Relaxed crystal structures

InSeBr (P21/c), relaxed in HSE06+D3:
{"group": "P2_1/c", "cell": {"a": 6.751, "b": 7.555, "c": 6.987, "beta": 113.45}, "sites": [["In", "4e", -0.0343, 0.128, 0.272], ["Se", "4e", 0.2432, 0.6178, 0.9758], ["Br", "4e", 0.2677, 0.1225, 0.0184]]}

InSeCl (Pnnm), relaxed in HSE06+D3:
{"group": "Pnnm", "cell": {"a": 5.887, "b": 13.805, "c": 4.029}, "sites": [["In", "4g", 0.5319, 0.317, 0], ["Se", "4g", 0.3022, 0.1548, 0], ["Cl", "4g", 0.2419, 0.4345, 0]]}

GaTeCl (Pnnm), relaxed in HSE06+D3:
{"group": "Pnnm", "cell": {"a": 5.782, "b": 14.191, "c": 4.061}, "sites": [["Ga", "4g", 0.4894, 0.3132, 0], ["Te", "4g", 0.2659, 0.1531, 0], ["Cl", "4g", 0.2384, 0.428, 0]]}

GaSeCl (Pnnm), relaxed in HSE06+D3:
{"group": "Pnnm", "cell": {"a": 5.533, "b": 14.149, "c": 3.761}, "sites": [["Ga", "4g", 0.4817, 0.3122, 0], ["Se", "4g", 0.2536, 0.1659, 0], ["Cl", "4g", 0.2349, 0.4296, 0]]}

GaSeCl (Pmn21), relaxed in HSE06+D3:
{"group": "Pmn2_1", "cell": {"a": 3.781, "b": 7.4, "c": 5.392}, "sites": [["Ga", "2a", 0, 0.1268, 0.482], ["Se", "2a", 0, -0.1574, 0.2612], ["Cl", "2a", 0, 0.3594, 0.2442]]}

GaSeBr (Pnnm), relaxed in HSE06+D3:
{"group": "Pnnm", "cell": {"a": 5.612, "b": 15.093, "c": 3.783}, "sites": [["Ga", "4g", 0.4781, 0.3084, 0], ["Se", "4g", 0.2471, 0.1726, 0], ["Br", "4g", 0.2296, 0.4289, 0]]}

GaSeCl (P3m1), relaxed in HSE06+D3:
{"group": "P3m1", "cell": {"a": 3.771, "c": 6.173}, "sites": [["Ga", "1a", 0, 0, 0], ["Se", "1b", "1/3", "2/3", -0.1759], ["Cl", "1a", 0, 0, 0.3445]]}

GaSBr (P3m1), relaxed in HSE06+D3:
{"group": "P3m1", "cell": {"a": 3.653, "c": 6.332}, "sites": [["Ga", "1a", 0, 0, 0], ["S", "1b", "1/3", "2/3", -0.1551], ["Br", "1a", 0, 0, 0.3563]]}

AlSeBr (P3m1), relaxed in r2SCAN+rVV10:
{"group": "P3m1", "cell": {"a": 3.804, "c": 6.532}, "sites": [["Al", "1a", 0, 0, 0], ["Se", "1b", "1/3", "2/3", -0.1634], ["Br", "1a", 0, 0, 0.3427]]}

AlSeBr (R3m), relaxed in r2SCAN+rVV10:
{"group": "R3m", "cell": {"a": 3.806, "c": 19.501}, "sites": [["Al", "3a", 0, 0, 0], ["Se", "3a", 0, 0, 0.6121], ["Br", "3a", 0, 0, 0.1148]]}

AlSeBr (R3m), relaxed in HSE06+D3:
{"group": "R3m", "cell": {"a": 3.775, "c": 19.231}, "sites": [["Al", "3a", 0, 0, 0], ["Se", "3a", 0, 0, 0.6111], ["Br", "3a", 0, 0, 0.1159]]}

AlSeBr (P63mc), relaxed in r2SCAN+rVV10:
{"group": "P6_3mc", "cell": {"a": 3.806, "c": 12.992}, "sites": [["Al", "2b", "1/3", "2/3", 0], ["Se", "2a", 0, 0, -0.082], ["Br", "2b", "1/3", "2/3", 0.1723]]}

GaSeCl (P-3m1), relaxed in HSE06+D3:
{"group": "P-3m1", "cell": {"a": 3.768, "c": 12.464}, "sites": [["Ga", "2d", "1/3", "2/3", 0.2159], ["Se", "2d", "1/3", "2/3", -0.1271], ["Cl", "2d", "1/3", "2/3", 0.3847]]}

InSCl (P3m1), relaxed in r2SCAN+rVV10:
{"group": "P3m1", "cell": {"a": 3.924, "c": 6.227}, "sites": [["In", "1a", 0, 0, 0], ["S", "1b", "1/3", "2/3", -0.1687], ["Cl", "1a", 0, 0, 0.3739]]}
